Relaxed structures from a DFT study of a regular Si-O bond near the interface of amorphous SiO2 on amorphous InGaZnO4

They can include metastable forms and reference structures, such as a clean host or a free molecule. Learned potentials proposed many of the starting structures, and made any amorphous part.

A reaction's end (Ga20H2In20O150SSi35Zn20), relaxed in r2SCAN:
248
Lattice="11 0 0 0 11 0 0 0 26.3236" pbc="T T T"
O 6.896 4.538 0.034
Si 9.334 10.085 0.086
O 4.742 10.269 0.128
O 7.639 9.96 0.151
O 6.732 1.878 0.41
O 9.767 0.551 0.462
O 1.579 7.454 0.522
O 4.663 3.746 0.623
Zn 0.478 5.778 0.602
Ga 6.298 0.14 0.733
Zn 8.843 2.143 0.655
O 2.179 2.48 0.766
O 2.074 10.395 0.822
In 5.436 5.797 0.966
O 9.576 6.01 1.032
O 10.03 9.027 1.132
O 6.687 7.463 1.16
In 8.681 7.578 1.921
Ga 0.957 8.743 1.881
Zn 3.025 3.876 1.997
In 1.906 0.994 2.221
O 9.06 3.243 2.213
O 1.093 4.732 2.206
O 6.096 10.787 2.5
O 4.327 5.414 2.7
Zn 4.647 9.385 2.682
O 2.733 8.462 2.827
Ga 10.71 3.625 2.88
O 10.98 7.499 3.078
O 0.754 10.254 3.149
O 6.032 2.851 3.17
O 0.468 2.028 3.341
O 3.536 10.933 3.312
O 3.172 2.54 3.457
Zn 7.887 2.497 3.517
O 8.195 8.558 3.685
Ga 5.589 4.517 3.795
Zn 3.692 7.006 3.751
O 7.048 5.644 3.914
Zn 0.829 5.931 3.894
Zn 7.43 10.295 3.884
In 5.059 1.211 4.005
Ga 2.276 9.842 4.15
O 5.165 8.232 4.237
O 8.585 0.827 4.253
O 10.388 4.559 4.505
In 10.673 0.619 4.675
In 9.994 8.192 4.798
O 2.442 6.152 4.934
Zn 6.855 7.417 4.872
Ga 2.601 2.226 5.187
O 6.176 10.893 5.284
O 1.797 0.574 5.391
In 8.424 4.964 5.391
O 4.8 4.602 5.45
O 7.325 3.162 5.572
O 2.706 9.015 5.701
O 10.635 9.844 5.771
O 4.308 1.91 5.925
O 8.623 6.984 5.875
Zn 5.041 9.32 5.957
O 0.222 7.01 6.109
O 10.138 1.897 6.298
O 1.906 3.576 6.283
Zn 10.91 3.687 6.319
Ga 3.193 5.004 6.284
In 7.955 1.253 6.368
Ga 1.924 7.543 6.511
Ga 5.661 3.514 6.734
O 6.232 7.941 6.909
In 2.061 10.505 7.243
O 9.483 4.78 7.284
O 3.051 6.411 7.441
O 8.223 10.496 7.434
Ga 10.032 6.638 7.517
O 6.188 1.843 7.625
O 6.634 4.926 7.63
Zn 10.094 9.836 7.649
O 4.284 10.157 7.576
Ga 4.568 0.973 7.673
Ga 7.544 8.833 7.834
O 4.047 3.936 7.891
O 2.808 1.286 8.213
O 1.594 8.636 8.162
Zn 10.414 1.686 8.309
Zn 5.666 6.619 8.341
O 9.24 8.14 8.305
O 0.384 0.035 8.41
Ga 2.437 3.06 8.431
O 8.535 2.216 8.467
Ga 7.998 4.034 8.57
O 0.599 3.27 8.739
O 0.38 6.161 8.784
Ga 6.882 1.463 9.446
In 2.297 6.981 9.396
O 4.367 7.645 9.473
O 6.868 9.105 9.543
O 5.105 0.712 9.697
Ga 10.785 4.671 9.665
Zn 4.877 4.14 9.836
In 4.793 9.616 9.755
O 6.662 3.316 9.897
O 8.947 4.95 9.89
Zn 0.989 9.68 9.952
O 3.183 3.068 10.219
O 6.261 6.102 10.396
O 3.475 5.582 10.567
O 2.874 10.151 10.722
O 10.331 10.379 10.699
In 8.458 9.513 10.797
O 7.753 0.724 10.927
In 3.168 1.157 10.931
O 1.41 8.048 11.077
Ga 7.926 5.901 11.164
O 9.797 2.651 11.316
O 0.553 5.007 11.314
Ga 4.765 6.744 11.311
Zn 2.376 4.264 11.503
Ga 10.562 0.986 11.63
O 8.992 7.335 11.589
In 7.763 2.804 11.756
O 1.266 1.673 11.855
O 4.742 8.507 12.028
O 5.721 2.589 12.312
In 0.173 6.925 12.32
Zn 10.622 3.877 12.622
O 7.627 4.751 12.575
In 2.687 8.984 12.744
O 7.54 9.434 12.667
O 3.604 1.19 13.014
O 4.579 5.721 13.058
O 9.888 0.15 13.184
Zn 7.864 0.29 13.199
O 2.213 6.878 13.341
O 2.433 4.177 13.425
O 5.917 0.164 13.511
Si 5.122 1.592 13.484
Zn 8.524 7.946 13.51
O 10.403 8.507 13.512
Ga 5.767 9.239 13.476
O 1.33 10.349 13.628
O 10.285 5.551 13.663
In 1.847 1.985 13.926
O 8.169 2.104 13.863
In 5.995 4.256 13.902
Si 3.117 5.617 13.855
Si 10.783 10.016 13.96
O 10.809 2.681 14.122
O 6.697 7.862 14.414
O 4.094 9.291 14.48
O 5.158 2.548 14.762
Si 9.369 2.544 14.879
Si 9.715 5.422 15.174
O 8.917 4.03 15.361
O 8.68 6.679 15.405
O 6.33 5.401 15.51
O 3.394 5.642 15.452
O 10.216 10.127 15.487
Si 7.026 6.805 15.617
O 2.159 2.168 15.893
S 1.293 8.1 15.983
Si 4.08 9.816 16.036
O 9.575 1.588 16.165
O 10.928 5.397 16.216
O 5.404 10.726 16.197
O 2.792 10.687 16.448
Si 9.454 0.031 16.584
H 2.366 7.693 16.669
O 7.878 10.71 16.674
Si 3.593 5.15 16.986
H 0.924 8.931 16.963
Si 2.509 1.167 17.078
O 4.496 3.837 17.067
O 6.674 7.459 17.051
O 4.288 8.626 17.111
Si 6.473 0.232 17.283
O 6.364 1.844 17.416
O 2.112 4.935 17.634
Si 0.535 5.298 17.688
Si 5.02 2.603 17.936
O 4.395 6.23 17.898
Si 5.271 7.576 17.852
O 3.81 1.537 17.981
O 10.122 10.687 18.009
O 1.291 1.127 18.144
O 10.683 4.207 18.523
O 0.336 6.718 18.454
O 6.23 10.607 18.764
Si 0.024 0.621 18.972
O 5.713 8.09 19.332
O 10.058 1.833 19.445
O 5.384 3.112 19.436
O 2.43 7.907 19.661
Si 0.979 7.182 19.842
Si 10.384 3.353 19.852
Si 5.701 9.617 19.916
O 4.14 9.844 20.313
O 0.519 10.807 20.26
O 3.133 4.039 20.448
O 0.013 8.243 20.589
Si 4.712 3.839 20.689
O 9.157 3.983 20.727
O 0.706 3.302 20.782
O 1.182 5.872 20.75
O 5.327 5.324 20.9
Si 3.21 8.656 20.885
Si 1.761 4.437 21.179
Si 0.556 9.599 21.309
O 6.537 9.811 21.28
O 4.024 7.549 21.747
O 2.074 9.331 21.816
O 4.94 2.985 22.042
Si 5.038 6.352 22.109
Si 8.821 3.909 22.307
O 6.477 6.962 22.473
O 7.524 2.99 22.573
O 10.684 9.951 22.596
O 1.968 4.556 22.768
Si 6.622 10.347 22.821
O 8.897 8.032 22.857
O 5.978 0.823 22.967
Si 6.076 2.421 23.038
O 8.544 5.383 22.986
O 10.151 3.381 23.057
O 8.204 10.571 23.123
Si 7.874 6.852 23.233
O 4.411 5.498 23.367
Si 9.372 9.503 23.386
Si 2.965 4.994 23.942
O 5.968 9.335 23.876
O 5.762 2.917 24.551
Si 10.583 3.415 24.621
O 2.393 6.305 24.727
O 7.62 6.893 24.847
O 0.759 2.335 24.86
O 3.016 3.659 24.872
O 9.726 9.48 24.955
O 2.854 9.05 25.094
O 3 0.885 25.164
O 10.918 4.915 25.194
O 9.152 3.153 25.381
Si 2.265 2.335 25.474
In 8.725 5.247 25.682
Si 2.779 7.535 25.714
In 6.204 8.419 25.654
Si 3.153 10.434 25.927
Si 5.955 3.207 26.128
O 4.332 7.246 26.199

A reaction's end (Ga20H2In20O150SSi35Zn20), relaxed in r2SCAN:
248
Lattice="11 0 0 0 11 0 0 0 26.3236" pbc="T T T"
O 6.88 4.548 0.013
Si 9.334 10.082 0.088
O 4.76 10.305 0.059
O 7.641 9.982 0.168
O 9.793 0.556 0.396
O 6.742 1.899 0.465
O 1.57 7.494 0.532
Zn 8.862 2.137 0.628
O 4.646 3.765 0.604
Zn 0.49 5.797 0.551
Ga 6.287 0.157 0.732
O 2.158 2.524 0.724
O 2.112 10.442 0.829
In 5.422 5.814 0.953
O 9.597 6.042 1.001
O 6.708 7.451 1.133
O 10.022 9.053 1.164
In 8.687 7.57 1.943
Ga 0.919 8.757 1.912
Zn 3.009 3.904 1.98
O 9.052 3.295 2.141
In 1.904 1.037 2.196
O 1.093 4.78 2.179
O 6.04 10.803 2.493
O 4.296 5.458 2.688
Zn 4.596 9.425 2.709
Ga 10.692 3.677 2.833
O 2.684 8.501 2.854
O 5.978 2.906 3.138
O 10.924 7.546 3.115
O 0.709 10.282 3.168
O 0.445 2.07 3.288
O 3.145 2.537 3.411
O 3.508 10.963 3.36
Zn 7.849 2.611 3.455
O 8.153 8.595 3.66
Ga 5.572 4.572 3.788
Zn 3.659 7.037 3.751
Zn 7.449 10.359 3.814
O 7.02 5.715 3.875
Zn 0.803 5.971 3.867
In 5.038 1.266 4.014
O 8.544 0.928 4.154
Ga 2.233 9.896 4.176
O 5.111 8.284 4.266
O 10.323 4.653 4.42
In 10.62 0.669 4.619
Zn 6.839 7.488 4.845
In 9.943 8.268 4.834
O 2.385 6.23 4.947
Ga 2.51 2.224 5.136
O 6.235 10.961 5.264
O 1.69 0.578 5.42
O 4.78 4.662 5.438
In 8.384 5.02 5.38
O 7.307 3.232 5.499
O 2.567 9.088 5.748
O 10.102 10.03 5.811
O 4.186 1.867 5.906
O 8.585 7.02 5.868
Zn 5.082 9.431 5.939
O 1.778 3.656 6.024
O 10.122 1.982 6.208
Zn 10.856 3.782 6.21
Ga 3.107 4.97 6.237
O 0.189 7.155 6.169
In 7.951 1.293 6.282
Ga 1.93 7.562 6.519
Ga 5.62 3.575 6.749
O 6.213 8.037 6.892
O 9.481 4.84 7.264
In 2.039 10.569 7.322
O 3.137 6.454 7.399
O 6.174 1.922 7.51
Ga 9.977 6.701 7.528
O 4.237 10.21 7.526
Ga 4.569 1.031 7.686
O 3.914 3.964 7.734
O 6.589 4.949 7.655
Zn 9.92 10.016 7.769
O 7.89 10.709 7.816
Zn 5.311 6.537 7.911
Ga 7.452 8.847 7.999
Zn 10.528 1.855 8.209
O 8.61 2.241 8.324
O 9.195 8.241 8.264
O 1.636 8.674 8.269
O 0.329 0.119 8.402
O 2.831 1.338 8.391
Ga 7.964 4.003 8.589
Ga 2.565 3.157 8.666
O 0.719 3.378 8.812
O 0.337 6.246 8.815
Ga 7.124 1.155 9.175
O 4.457 7.612 9.349
In 2.262 6.984 9.421
O 5.234 0.658 9.576
Ga 10.799 4.752 9.722
O 6.84 8.909 9.738
In 4.826 9.611 9.688
O 6.818 3.062 9.87
O 8.937 4.933 9.886
Zn 0.996 9.528 10.053
O 3.376 3.101 10.395
O 3.375 5.642 10.547
Zn 5.197 3.81 10.637
O 2.95 10.079 10.692
O 10.33 10.193 10.714
O 7.829 0.468 10.789
In 3.139 1.105 10.823
O 6.111 5.606 10.817
Ga 4.746 6.791 11.034
In 8.422 9.353 11.055
O 9.786 2.495 11.237
Ga 7.889 5.648 11.3
O 1.572 7.995 11.277
O 0.507 4.971 11.42
Ga 10.558 0.854 11.526
Zn 2.356 4.354 11.616
O 8.656 7.238 11.642
O 1.267 1.5 11.724
In 7.769 2.396 11.659
O 4.783 8.367 12.041
O 5.726 2.473 12.284
Zn 10.272 3.901 12.544
O 7.989 4.327 12.633
In 0.689 6.836 12.782
In 2.789 9.174 12.819
O 3.624 0.876 12.923
O 2.66 6.061 13.075
O 7.69 9.269 13.117
O 9.815 0.168 13.184
O 6.007 0.029 13.319
O 10.416 8.554 13.304
Si 5.104 1.38 13.387
O 2.803 3.568 13.412
O 5.002 5.081 13.455
Ga 5.864 9 13.479
Zn 8.689 7.636 13.553
O 10.27 5.593 13.707
H 5.402 5.948 13.726
O 1.265 10.518 13.667
Zn 7.885 0.131 13.754
In 1.803 1.704 13.856
Si 10.738 10.015 13.9
O 10.841 2.701 14.013
Si 3.398 4.964 13.971
O 8.168 2.053 14.164
In 6.586 3.669 14.283
O 6.391 7.291 14.299
O 4.296 9.316 14.477
O 5.228 2.189 14.762
S 1.836 7.78 14.917
Si 9.549 2.511 14.956
Si 9.79 5.433 15.234
O 8.659 6.642 15.383
O 9.104 3.991 15.498
O 3.42 5.289 15.538
H 1.071 8.716 15.5
O 10.246 10.021 15.473
Si 6.989 6.561 15.627
O 6.566 5.047 15.752
O 2.158 1.961 15.855
Si 4.17 9.707 16.057
O 9.88 1.527 16.187
O 0.025 5.572 16.224
O 5.487 10.611 16.281
O 2.822 10.503 16.421
O 7.965 10.807 16.503
Si 9.574 10.985 16.581
O 6.653 7.354 16.988
Si 2.536 0.99 17.052
Si 3.605 4.996 17.107
O 4.294 8.491 17.1
O 4.486 3.675 17.218
Si 6.585 0.177 17.288
O 6.402 1.772 17.492
O 2.108 4.859 17.736
Si 0.591 5.415 17.714
O 4.439 6.108 17.942
Si 5.284 7.475 17.856
O 3.847 1.329 17.975
Si 5.019 2.432 18.051
O 10.094 10.653 18.062
O 1.349 0.94 18.156
O 0.545 6.919 18.32
O 10.597 4.447 18.547
O 6.512 10.483 18.75
Si 0.02 0.631 18.98
O 10.122 1.95 19.271
O 5.785 8.02 19.308
O 5.362 2.922 19.56
O 2.588 8.036 19.609
Si 10.351 3.452 19.796
Si 1.146 7.309 19.754
Si 5.883 9.545 19.9
O 4.343 9.891 20.296
O 0.38 10.937 20.381
O 3.12 3.938 20.462
O 0.164 8.319 20.544
O 1.333 5.946 20.587
O 0.655 3.425 20.742
Si 4.691 3.761 20.749
O 9.09 3.96 20.696
O 5.277 5.27 20.897
Si 3.34 8.759 20.858
Si 1.772 4.501 21.128
Si 0.634 9.667 21.328
O 6.711 9.726 21.266
O 4.074 7.595 21.725
O 2.199 9.502 21.73
O 4.9 2.967 22.138
Si 5.042 6.351 22.08
Si 8.804 3.902 22.288
O 6.503 6.924 22.409
O 7.499 3.006 22.58
O 1.94 4.685 22.717
O 10.819 9.836 22.69
O 8.919 8.017 22.835
Si 6.743 10.322 22.791
O 6.056 0.784 22.897
O 10.139 3.366 23.019
O 8.565 5.381 22.96
Si 6.083 2.381 23.063
O 8.323 10.578 23.097
Si 7.883 6.843 23.206
O 4.397 5.545 23.358
Si 9.44 9.458 23.399
O 6.087 9.313 23.845
Si 2.943 5.047 23.919
O 5.768 2.822 24.588
Si 10.568 3.421 24.585
O 2.384 6.338 24.744
O 0.749 2.346 24.816
O 2.992 3.688 24.809
O 7.611 6.879 24.815
O 9.709 9.407 24.983
O 2.993 0.917 25.133
O 2.839 9.085 25.088
O 10.909 4.921 25.158
Si 2.253 2.365 25.436
O 9.14 3.162 25.35
In 6.23 8.43 25.649
In 8.717 5.251 25.681
Si 2.772 7.576 25.726
Si 3.16 10.474 25.908
Si 5.953 3.204 26.147
O 4.327 7.289 26.206

A reaction's end (Ga20H2In20O150SSi35Zn20), relaxed in r2SCAN:
248
Lattice="11 0 0 0 11 0 0 0 26.3236" pbc="T T T"
O 6.91 4.527 0.039
O 7.651 9.952 0.148
Si 9.346 10.081 0.081
O 4.74 10.254 0.149
O 6.739 1.866 0.402
O 9.777 0.542 0.478
O 1.596 7.439 0.521
Zn 8.848 2.134 0.646
O 4.677 3.737 0.626
Zn 0.495 5.766 0.594
Ga 6.305 0.128 0.728
O 2.184 2.465 0.766
O 2.068 10.376 0.818
In 5.45 5.787 0.969
O 9.596 5.991 1.042
O 10.046 9.013 1.115
O 6.708 7.449 1.151
In 8.702 7.57 1.914
Ga 0.97 8.74 1.867
Zn 3.035 3.865 1.991
In 1.906 0.983 2.217
O 9.068 3.233 2.206
O 1.105 4.722 2.202
O 6.105 10.785 2.498
O 4.334 5.409 2.697
Zn 4.651 9.383 2.664
O 2.742 8.457 2.82
Ga 10.717 3.619 2.873
O 10.99 7.497 3.07
O 0.759 10.247 3.146
O 6.039 2.844 3.167
O 0.477 2.025 3.343
O 3.54 10.928 3.304
O 3.182 2.535 3.454
Zn 7.893 2.487 3.507
Zn 3.702 7.003 3.745
O 8.205 8.554 3.675
Ga 5.593 4.509 3.792
O 7.051 5.637 3.908
Zn 0.837 5.926 3.882
Zn 7.436 10.289 3.879
In 5.063 1.206 3.999
Ga 2.283 9.835 4.142
O 5.174 8.232 4.226
O 8.591 0.821 4.25
O 10.393 4.555 4.497
In 10.678 0.613 4.671
In 10.002 8.187 4.79
O 2.448 6.148 4.927
Zn 6.862 7.413 4.86
Ga 2.604 2.222 5.181
O 6.182 10.89 5.28
O 1.803 0.569 5.386
O 4.803 4.596 5.447
In 8.428 4.956 5.381
O 7.327 3.157 5.571
O 2.716 9.01 5.694
O 10.643 9.837 5.766
O 4.311 1.906 5.922
O 8.629 6.977 5.863
Zn 5.048 9.317 5.95
O 0.228 7.004 6.099
O 10.142 1.891 6.295
O 1.908 3.571 6.279
Zn 10.912 3.681 6.308
Ga 3.196 4.998 6.277
In 7.957 1.246 6.363
Ga 1.931 7.536 6.497
Ga 5.664 3.507 6.729
O 6.236 7.937 6.903
In 2.063 10.5 7.234
O 9.485 4.774 7.276
O 3.061 6.408 7.432
O 8.227 10.49 7.43
Ga 10.036 6.631 7.504
O 6.189 1.837 7.623
O 6.632 4.92 7.629
Zn 10.096 9.829 7.641
O 4.288 10.154 7.571
Ga 4.566 0.972 7.668
Ga 7.549 8.826 7.831
O 4.047 3.928 7.89
O 2.807 1.28 8.209
O 1.598 8.631 8.151
Zn 10.415 1.68 8.305
Zn 5.663 6.614 8.327
O 9.245 8.132 8.293
O 0.385 0.028 8.403
Ga 2.437 3.054 8.431
O 8.536 2.212 8.461
Ga 7.999 4.029 8.565
O 0.6 3.262 8.744
O 0.386 6.152 8.77
Ga 6.881 1.462 9.44
In 2.298 6.978 9.382
O 4.369 7.645 9.464
O 6.872 9.103 9.539
O 5.099 0.712 9.698
Ga 10.787 4.669 9.659
In 4.797 9.615 9.744
Zn 4.879 4.134 9.828
O 6.664 3.312 9.898
O 8.949 4.943 9.885
Zn 0.982 9.673 9.937
O 3.179 3.065 10.223
O 6.263 6.095 10.387
O 3.476 5.583 10.554
O 2.871 10.149 10.721
O 10.333 10.38 10.695
In 8.45 9.537 10.797
O 7.747 0.722 10.919
In 3.172 1.155 10.939
O 1.402 8.039 11.06
Ga 7.926 5.893 11.157
O 9.795 2.639 11.322
O 0.543 5.005 11.314
Ga 4.769 6.744 11.296
Zn 2.372 4.279 11.491
Ga 10.573 0.981 11.637
O 8.988 7.331 11.581
In 7.759 2.788 11.764
O 1.277 1.648 11.882
O 4.755 8.512 12.007
O 5.716 2.594 12.315
In 0.17 6.923 12.321
Zn 10.593 3.882 12.62
O 7.623 4.742 12.571
In 2.699 8.978 12.7
O 7.551 9.445 12.675
O 3.6 1.192 13.025
O 4.567 5.745 13.049
O 9.905 0.125 13.176
Zn 7.88 0.284 13.25
O 2.425 4.209 13.414
O 2.199 6.909 13.351
O 5.921 0.169 13.5
Si 5.121 1.593 13.487
Zn 8.509 7.921 13.491
Ga 5.775 9.236 13.462
O 10.386 8.458 13.555
O 10.271 5.547 13.667
O 1.331 10.231 13.698
In 1.874 2.07 13.935
O 8.186 2.1 13.884
In 5.971 4.268 13.894
Si 3.108 5.651 13.859
Si 10.761 9.978 13.973
O 10.815 2.685 14.117
O 6.694 7.83 14.379
O 4.117 9.29 14.471
O 5.146 2.555 14.762
Si 9.39 2.541 14.899
Si 9.717 5.427 15.186
O 8.95 4.025 15.4
O 3.407 5.642 15.442
O 8.677 6.678 15.426
O 6.345 5.387 15.508
O 10.152 10.112 15.477
Si 7.019 6.801 15.61
H 1.55 9.018 15.575
O 2.144 2.24 15.906
Si 4.136 9.863 16.009
O 9.61 1.58 16.177
O 10.942 5.475 16.22
O 5.461 10.757 16.177
H 0.082 7.995 16.291
O 2.847 10.765 16.333
Si 9.464 0.027 16.609
S 1.344 8.244 16.646
O 7.889 10.734 16.733
Si 2.523 1.199 17.049
Si 3.584 5.186 16.986
O 6.642 7.487 17.02
O 4.505 3.88 17.076
O 4.276 8.689 17.105
Si 6.482 0.27 17.308
O 6.373 1.882 17.421
O 2.114 4.923 17.636
Si 0.539 5.268 17.693
Si 5.245 7.618 17.834
Si 5.024 2.638 17.933
O 4.376 6.272 17.892
O 3.822 1.56 17.957
O 10.134 10.666 18.022
O 1.314 1.1 18.114
O 10.691 4.14 18.48
O 0.303 6.651 18.515
O 6.184 10.653 18.782
Si 0.065 0.585 18.964
O 5.709 8.12 19.311
O 5.377 3.128 19.441
O 10.096 1.79 19.457
O 2.433 7.843 19.718
Si 10.409 3.316 19.837
Si 0.963 7.159 19.883
Si 5.675 9.635 19.92
O 4.112 9.83 20.33
O 0.59 10.788 20.251
O 3.145 4.099 20.458
O 0.002 8.244 20.598
Si 4.72 3.861 20.695
O 9.181 3.955 20.707
O 0.736 3.287 20.762
O 1.132 5.864 20.823
O 5.364 5.332 20.916
Si 3.207 8.629 20.917
Si 1.76 4.436 21.197
Si 0.568 9.594 21.313
O 6.516 9.816 21.284
O 4.048 7.548 21.784
O 2.068 9.295 21.854
O 4.94 2.991 22.041
Si 5.06 6.349 22.131
Si 8.837 3.901 22.286
O 6.492 6.967 22.506
O 7.53 2.996 22.558
O 10.676 9.982 22.578
O 1.979 4.514 22.787
Si 6.614 10.351 22.823
O 8.571 5.383 22.95
O 8.916 8.038 22.853
O 5.978 0.831 22.966
Si 6.083 2.429 23.031
O 10.161 3.369 23.046
O 8.196 10.57 23.12
Si 7.908 6.845 23.229
O 4.426 5.48 23.376
Si 9.377 9.515 23.375
O 5.961 9.348 23.89
Si 2.981 4.971 23.95
O 5.777 2.923 24.546
Si 10.593 3.403 24.61
O 2.406 6.283 24.731
O 7.665 6.881 24.847
O 0.769 2.323 24.854
O 3.034 3.64 24.884
O 9.739 9.497 24.943
O 2.865 9.034 25.093
O 3.006 0.867 25.168
O 10.926 4.902 25.19
O 9.162 3.139 25.371
Si 2.273 2.318 25.474
In 6.229 8.4 25.645
In 8.742 5.231 25.691
Si 2.795 7.518 25.712
Si 3.158 10.416 25.93
Si 5.965 3.2 26.125
O 4.351 7.232 26.193

A reaction's end (Ga20H2In20O150SSi35Zn20), relaxed in r2SCAN:
248
Lattice="11 0 0 0 11 0 0 0 26.3236" pbc="T T T"
O 6.909 4.534 0.028
Si 9.347 10.081 0.083
O 4.763 10.268 0.115
O 7.652 9.962 0.155
O 9.787 0.549 0.439
O 6.749 1.88 0.435
O 1.59 7.457 0.52
O 4.676 3.749 0.624
Zn 0.491 5.777 0.594
Ga 6.311 0.14 0.735
Zn 8.859 2.135 0.67
O 2.199 2.482 0.762
O 2.094 10.398 0.818
In 5.456 5.796 0.968
O 9.589 6.016 1.016
O 10.046 9.034 1.137
O 6.709 7.46 1.162
In 8.702 7.579 1.921
Ga 0.966 8.748 1.878
Zn 3.036 3.883 1.992
In 1.914 1 2.216
O 9.071 3.244 2.218
O 1.104 4.738 2.206
O 6.096 10.794 2.5
O 4.333 5.424 2.698
Zn 4.647 9.398 2.678
O 2.733 8.472 2.828
Ga 10.718 3.635 2.884
O 10.984 7.504 3.075
O 0.763 10.269 3.142
O 6.034 2.866 3.17
O 3.538 10.944 3.313
O 0.487 2.042 3.35
O 3.188 2.55 3.453
Zn 7.89 2.509 3.52
Zn 3.705 7.019 3.743
O 8.208 8.569 3.682
Ga 5.586 4.528 3.801
O 7.044 5.656 3.923
Zn 0.838 5.938 3.892
Zn 7.431 10.303 3.881
In 5.057 1.228 4.001
O 8.597 0.829 4.24
O 5.173 8.249 4.227
Ga 2.278 9.853 4.151
O 10.385 4.577 4.499
In 10.681 0.625 4.672
In 10.003 8.197 4.798
O 2.449 6.181 4.933
Zn 6.861 7.439 4.86
Ga 2.598 2.252 5.18
O 6.174 10.914 5.277
O 1.81 0.594 5.397
In 8.417 4.98 5.398
O 4.791 4.611 5.458
O 7.331 3.161 5.555
O 2.747 9.035 5.699
O 10.711 9.836 5.754
O 4.304 1.939 5.934
O 8.63 7.002 5.88
Zn 5.031 9.352 5.953
O 0.236 7.022 6.114
O 1.899 3.607 6.247
O 10.141 1.902 6.297
Zn 10.916 3.693 6.304
Ga 3.179 5.011 6.28
In 7.956 1.26 6.354
Ga 1.944 7.561 6.498
Ga 5.661 3.517 6.725
O 6.239 7.975 6.883
In 2.072 10.533 7.241
O 9.498 4.791 7.271
O 8.282 10.477 7.336
O 3.067 6.418 7.438
Ga 10.053 6.644 7.524
O 6.192 1.848 7.622
O 6.663 4.926 7.571
Zn 10.13 9.813 7.617
O 4.282 10.213 7.581
Ga 4.542 1.033 7.687
Ga 7.561 8.857 7.806
O 4.044 3.922 7.93
O 1.613 8.654 8.14
O 2.79 1.325 8.264
Zn 10.408 1.688 8.304
Zn 5.719 6.638 8.287
O 9.244 8.144 8.314
O 0.381 0.037 8.411
O 8.531 2.228 8.468
Ga 2.438 3.095 8.534
Ga 8.019 4.056 8.542
O 0.595 3.272 8.727
O 0.41 6.17 8.788
Ga 6.861 1.508 9.441
In 2.334 7.008 9.382
O 4.392 7.716 9.425
O 6.868 9.237 9.489
O 5.077 0.799 9.721
Ga 10.83 4.669 9.672
In 4.784 9.697 9.748
O 6.661 3.371 9.883
Zn 4.849 4.122 9.866
O 8.993 4.943 9.865
Zn 0.986 9.738 9.932
O 6.401 6.246 10.229
O 3.099 3.176 10.352
O 3.607 5.634 10.567
O 2.863 10.213 10.729
O 10.325 10.404 10.727
In 8.441 9.575 10.765
O 7.744 0.762 10.916
In 3.141 1.228 10.982
O 1.381 8.095 11.009
Ga 7.967 5.909 11.11
Ga 4.912 6.86 11.178
O 9.845 2.663 11.335
O 0.582 5.053 11.315
O 8.993 7.373 11.565
Ga 10.563 0.99 11.682
In 7.805 2.824 11.716
Zn 2.499 4.574 11.734
O 1.258 1.638 11.951
O 4.788 8.613 11.96
In 0.084 6.98 12.188
O 5.751 2.66 12.311
O 7.766 4.76 12.533
Zn 10.683 3.909 12.642
O 7.535 9.459 12.648
In 2.701 8.963 12.671
O 5.125 5.91 12.857
O 2.391 6.797 13.02
O 3.607 1.341 13.053
O 9.906 0.138 13.239
Zn 7.865 0.293 13.197
O 5.898 0.212 13.49
Si 5.149 1.666 13.49
Zn 8.496 7.968 13.493
O 10.384 8.489 13.542
Ga 5.756 9.311 13.46
H 5.124 6.551 13.581
O 2.094 4.353 13.652
O 10.354 5.603 13.698
O 1.359 10.245 13.661
O 8.151 2.092 13.818
In 6.142 4.263 13.914
In 1.818 2.051 13.979
Si 10.806 9.995 13.995
O 10.773 2.701 14.153
Si 2.401 5.843 14.358
O 6.681 7.924 14.443
O 4.084 9.248 14.444
O 5.264 2.594 14.782
Si 9.321 2.536 14.861
H 0.439 7.651 15.122
Si 9.67 5.405 15.156
O 8.806 4.037 15.258
O 3.62 5.501 15.401
O 8.686 6.706 15.383
O 6.338 5.465 15.503
O 10.306 10.112 15.545
Si 7.043 6.861 15.639
S 1.614 7.367 15.699
O 2.198 2.055 15.926
Si 4.045 9.702 16.026
O 9.507 1.574 16.145
O 5.357 10.636 16.194
O 10.784 5.251 16.288
O 2.731 10.524 16.47
Si 9.435 0.009 16.573
O 7.86 10.639 16.56
Si 3.666 5.063 16.986
Si 2.494 1.022 17.097
O 4.507 3.719 17.12
O 6.705 7.471 17.09
O 4.269 8.487 17.063
Si 6.47 0.129 17.243
O 6.353 1.734 17.422
O 2.136 4.874 17.531
Si 0.566 5.264 17.683
O 4.469 6.118 17.921
Si 5.274 7.508 17.864
O 3.805 1.39 17.995
Si 5.009 2.47 17.974
O 10 10.707 18.046
O 1.256 1.026 18.135
O 0.394 6.716 18.394
O 10.774 4.196 18.601
O 6.285 10.485 18.722
Si 10.979 0.582 18.988
O 5.684 8.022 19.352
O 10.072 1.83 19.477
O 5.378 2.975 19.476
O 2.475 7.887 19.64
Si 1.026 7.158 19.797
Si 10.416 3.336 19.905
Si 5.731 9.557 19.912
O 4.178 9.823 20.318
O 0.474 10.761 20.269
O 3.137 3.957 20.434
O 0.051 8.188 20.576
Si 4.713 3.762 20.699
O 1.228 5.826 20.674
O 9.174 3.978 20.752
O 0.716 3.263 20.862
O 5.319 5.255 20.893
Si 3.242 8.629 20.873
Si 1.786 4.409 21.175
Si 0.573 9.548 21.305
O 6.578 9.776 21.264
O 4.042 7.51 21.737
O 2.101 9.31 21.793
O 4.93 2.945 22.077
Si 5.057 6.31 22.089
Si 8.827 3.887 22.328
O 6.506 6.917 22.419
O 7.523 2.974 22.576
O 10.725 9.876 22.615
O 2.007 4.594 22.755
Si 6.658 10.315 22.805
O 8.91 7.997 22.858
O 6.009 0.788 22.963
O 8.554 5.353 23.03
Si 6.085 2.387 23.052
O 10.151 3.349 23.076
O 8.242 10.544 23.101
Si 7.875 6.828 23.231
O 4.452 5.486 23.378
Si 9.394 9.464 23.387
Si 2.998 4.996 23.944
O 6.01 9.295 23.855
O 5.776 2.874 24.568
Si 10.596 3.403 24.634
O 2.426 6.301 24.736
O 7.6 6.882 24.84
O 0.776 2.325 24.865
O 3.033 3.653 24.861
O 9.726 9.449 24.96
O 2.871 9.049 25.092
O 3.02 0.884 25.159
O 10.938 4.907 25.191
O 9.169 3.151 25.403
Si 2.284 2.332 25.47
In 8.735 5.245 25.669
Si 2.797 7.537 25.72
In 6.217 8.418 25.658
Si 3.171 10.434 25.922
Si 5.97 3.201 26.138
O 4.347 7.254 26.217
